Relaxed structures: La8P3Se5

One point defect at a time was put into La8P3Se5: Se vacancy (site 1 of 3); Se vacancy (site 2 of 3). The perfect cell has 32 atoms. Its lattice was held, and the atoms relaxed.

A neutral Se vacancy (site 1 of 3) in La8P3Se5 (R-3m), 32-atom cell, relaxed in r2SCAN:
{"group": "R-3m", "cell": {"a": 8.594, "c": 42.441}, "sites": [["La", "6c", 0, 0, 0.1217], ["La", "6c", 0, 0, 0.3775], ["La", "18h", 0.0073, 0.5037, 0.1224], ["La", "18h", 0.0089, 0.5045, 0.6233], ["P", "18h", 0.0001, 0.5001, 0.7497], ["Se", "3b", 0, 0, 0.5], ["Se", "6c", 0, 0, 0.2512], ["Se", "9d", 0, 0.5, 0.5], ["Se", "9e", 0, 0.5, 0]]}

A neutral Se vacancy (site 1 of 3) in La8P3Se5 (R-3m), 32-atom cell, relaxed in PBEsol:
{"group": "R-3m", "cell": {"a": 8.476, "c": 41.786}, "sites": [["La", "6c", 0, 0, 0.1221], ["La", "6c", 0, 0, 0.3772], ["La", "18h", 0.0063, 0.5032, 0.1227], ["La", "18h", 0.0078, 0.5039, 0.6235], ["P", "18h", 0.0005, 0.5002, 0.7497], ["Se", "3b", 0, 0, 0.5], ["Se", "6c", 0, 0, 0.2514], ["Se", "9d", 0, 0.5, 0.5], ["Se", "9e", 0, 0.5, 0]]}

A neutral Se vacancy (site 2 of 3) in La8P3Se5 (R-3m), 32-atom cell, relaxed in r2SCAN:
{"group": "R-3m", "cell": {"a": 8.594, "c": 42.441}, "sites": [["La", "6c", 0, 0, 0.1277], ["La", "6c", 0, 0, 0.3719], ["La", "18h", 0.0068, 0.5034, 0.3725], ["La", "18h", 0.0092, 0.5046, 0.8733], ["P", "9d", 0, 0.5, 0.5], ["P", "9e", 0, 0.5, 0], ["Se", "3b", 0, 0, 0.5], ["Se", "6c", 0, 0, 0.2511], ["Se", "18h", 0.0008, 0.5004, 0.7499]]}

A neutral Se vacancy (site 2 of 3) in La8P3Se5 (R-3m), 32-atom cell, relaxed in PBEsol:
{"group": "R-3m", "cell": {"a": 8.476, "c": 41.786}, "sites": [["La", "6c", 0, 0, 0.1274], ["La", "6c", 0, 0, 0.3722], ["La", "18h", 0.0061, 0.503, 0.3728], ["La", "18h", 0.0081, 0.504, 0.8736], ["P", "9d", 0, 0.5, 0.5], ["P", "9e", 0, 0.5, 0], ["Se", "3b", 0, 0, 0.5], ["Se", "6c", 0, 0, 0.2513], ["Se", "18h", 0.0009, 0.5005, 0.7498]]}
